Relaxed structures: Co2Ni3As2

The outermost plane of Co on both faces of a (010) film of Co2Ni3As2 was replaced by Mn, Fe or Ru. The film has 28 atoms in its cell. They relaxed, at the in-plane lattice that an earlier step gave it.

A (010) film of Co2Ni3As2, about 11 Å thick (on the ordered crystal's own axes), spin-polarized, relaxed in PBEsol:
28
Lattice="5.1535 0 0 0 5.5947 0 0 0 23.6024" pbc="T T F"
Co 1.288 2.797 6.655
Co 3.865 2.797 6.655
As 2.577 1.212 7.625
As 0 4.383 7.625
Ni 0 1.018 7.957
Ni 2.577 4.577 7.957
Ni 1.288 2.797 9.082
Ni 3.865 2.797 9.082
Ni 2.577 0.932 9.993
Ni 0 4.663 9.993
As 0 1.309 10.424
As 2.577 4.286 10.424
Co 1.288 2.797 11.621
Co 3.865 2.797 11.621
Co 1.288 0 11.981
Co 3.865 0 11.981
As 2.577 1.489 13.178
As 0 4.106 13.178
Ni 0 1.865 13.609
Ni 2.577 3.729 13.609
Ni 1.288 0 14.521
Ni 3.865 0 14.521
Ni 2.577 1.78 15.646
Ni 0 3.815 15.646
As 0 1.586 15.977
As 2.577 4.009 15.977
Co 1.288 0 16.947
Co 3.865 0 16.947

A (010) film of Co2Ni3As2, about 11 Å thick (on the ordered crystal's own axes), with Mn for the outermost Co, spin-polarized, relaxed in PBEsol:
28
Lattice="5.1535 0 0 0 5.5947 0 0 0 23.2925" pbc="T T F"
Mn 1.288 2.797 6.349
Mn 3.865 2.797 6.349
As 2.577 1.174 7.518
As 0 4.421 7.518
Ni 0 1.055 7.759
Ni 2.577 4.54 7.759
Ni 1.288 2.797 8.889
Ni 3.865 2.797 8.889
Ni 2.577 0.97 9.884
Ni 0 4.625 9.884
As 0 1.305 10.254
As 2.577 4.289 10.254
Co 1.288 2.797 11.465
Co 3.865 2.797 11.465
Co 1.288 0 11.828
Co 3.865 0 11.828
As 2.577 1.492 13.038
As 0 4.103 13.038
Ni 0 1.827 13.409
Ni 2.577 3.767 13.409
Ni 1.288 0 14.403
Ni 3.865 0 14.403
Ni 2.577 1.743 15.533
Ni 0 3.852 15.533
As 0 1.624 15.775
As 2.577 3.971 15.775
Mn 1.288 0 16.943
Mn 3.865 0 16.943

A (010) film of Co2Ni3As2, about 11 Å thick (on the ordered crystal's own axes), with Mn for the outermost Co, spin-polarized, relaxed in r2SCAN (doubtful):
28
Lattice="5.1535 0 0 0 5.5947 0 0 0 23.2925" pbc="T T F"
Mn 1.288 2.797 6.143
Mn 3.865 2.797 6.143
As 2.577 1.203 7.506
As 0 4.391 7.506
Ni 0 1.048 7.653
Ni 2.577 4.547 7.653
Ni 1.288 2.797 8.823
Ni 3.865 2.797 8.823
Ni 2.577 0.992 9.92
Ni 0 4.603 9.92
As 0 1.298 10.186
As 2.577 4.297 10.186
Co 1.288 2.797 11.443
Co 3.865 2.797 11.443
Co 1.288 0 11.85
Co 3.865 0 11.85
As 2.577 1.499 13.106
As 0 4.095 13.106
Ni 0 1.805 13.373
Ni 2.577 3.789 13.373
Ni 1.288 0 14.469
Ni 3.865 0 14.469
Ni 2.577 1.749 15.639
Ni 0 3.845 15.639
As 0 1.594 15.786
As 2.577 4.001 15.786
Mn 1.288 0 17.149
Mn 3.865 0 17.149

A (010) film of Co2Ni3As2, about 11 Å thick (on the ordered crystal's own axes), with Fe for the outermost Co, spin-polarized, relaxed in PBEsol:
28
Lattice="5.1535 0 0 0 5.5947 0 0 0 23.2925" pbc="T T F"
Fe 1.288 2.797 6.468
Fe 3.865 2.797 6.468
As 2.577 1.171 7.467
As 0 4.423 7.467
Ni 0 1.047 7.797
Ni 2.577 4.548 7.797
Ni 1.288 2.797 8.911
Ni 3.865 2.797 8.911
Ni 2.577 0.946 9.844
Ni 0 4.649 9.844
As 0 1.31 10.268
As 2.577 4.284 10.268
Co 1.288 2.797 11.472
Co 3.865 2.797 11.472
Co 1.288 0 11.82
Co 3.865 0 11.82
As 2.577 1.487 13.025
As 0 4.108 13.025
Ni 0 1.852 13.449
Ni 2.577 3.743 13.449
Ni 1.288 0 14.381
Ni 3.865 0 14.381
Ni 2.577 1.75 15.496
Ni 0 3.844 15.496
As 0 1.626 15.826
As 2.577 3.969 15.826
Fe 1.288 0 16.825
Fe 3.865 0 16.825

A (010) film of Co2Ni3As2, about 11 Å thick (on the ordered crystal's own axes), with Fe for the outermost Co, spin-polarized, relaxed in r2SCAN (doubtful):
28
Lattice="5.1535 0 0 0 5.5947 0 0 0 23.2925" pbc="T T F"
Fe 1.288 2.797 6.341
Fe 3.865 2.797 6.341
As 2.577 1.179 7.448
As 0 4.416 7.448
Ni 0 1.04 7.725
Ni 2.577 4.555 7.725
Ni 1.288 2.797 8.851
Ni 3.865 2.797 8.851
Ni 2.577 0.972 9.879
Ni 0 4.622 9.879
As 0 1.306 10.208
As 2.577 4.289 10.208
Co 1.288 2.797 11.461
Co 3.865 2.797 11.461
Co 1.288 0 11.832
Co 3.865 0 11.832
As 2.577 1.492 13.085
As 0 4.103 13.085
Ni 0 1.825 13.413
Ni 2.577 3.77 13.413
Ni 1.288 0 14.441
Ni 3.865 0 14.441
Ni 2.577 1.757 15.567
Ni 0 3.837 15.567
As 0 1.618 15.845
As 2.577 3.976 15.845
Fe 1.288 0 16.952
Fe 3.865 0 16.952

A (010) film of Co2Ni3As2, about 11 Å thick (on the ordered crystal's own axes), with Ru for the outermost Co, relaxed in PBEsol:
28
Lattice="5.1535 0 0 0 5.5947 0 0 0 23.2925" pbc="T T F"
Ru 1.288 2.797 6.348
Ru 3.865 2.797 6.348
As 2.577 1.177 7.541
As 0 4.418 7.541
Ni 0 1.051 7.769
Ni 2.577 4.544 7.769
Ni 1.288 2.797 8.913
Ni 3.865 2.797 8.913
Ni 2.577 0.951 9.9
Ni 0 4.643 9.9
As 0 1.293 10.26
As 2.577 4.301 10.26
Co 1.288 2.797 11.43
Co 3.865 2.797 11.43
Co 1.288 0 11.862
Co 3.865 0 11.862
As 2.577 1.504 13.033
As 0 4.091 13.033
Ni 0 1.846 13.392
Ni 2.577 3.749 13.392
Ni 1.288 0 14.379
Ni 3.865 0 14.379
Ni 2.577 1.746 15.524
Ni 0 3.848 15.524
As 0 1.621 15.752
As 2.577 3.974 15.752
Ru 1.288 0 16.945
Ru 3.865 0 16.945

A (010) film of Co2Ni3As2, about 11 Å thick (on the ordered crystal's own axes), with Ru for the outermost Co, relaxed in r2SCAN:
28
Lattice="5.1535 0 0 0 5.5947 0 0 0 23.2925" pbc="T T F"
Ru 1.288 2.797 6.303
Ru 3.865 2.797 6.303
As 2.577 1.188 7.513
As 0 4.406 7.513
Ni 0 1.041 7.74
Ni 2.577 4.554 7.74
Ni 1.288 2.797 8.889
Ni 3.865 2.797 8.889
Ni 2.577 0.942 9.88
Ni 0 4.653 9.88
As 0 1.301 10.251
As 2.577 4.294 10.251
Co 1.288 2.797 11.429
Co 3.865 2.797 11.429
Co 1.288 0 11.864
Co 3.865 0 11.864
As 2.577 1.497 13.042
As 0 4.098 13.042
Ni 0 1.856 13.413
Ni 2.577 3.739 13.413
Ni 1.288 0 14.403
Ni 3.865 0 14.403
Ni 2.577 1.757 15.553
Ni 0 3.838 15.553
As 0 1.609 15.779
As 2.577 3.986 15.779
Ru 1.288 0 16.989
Ru 3.865 0 16.989
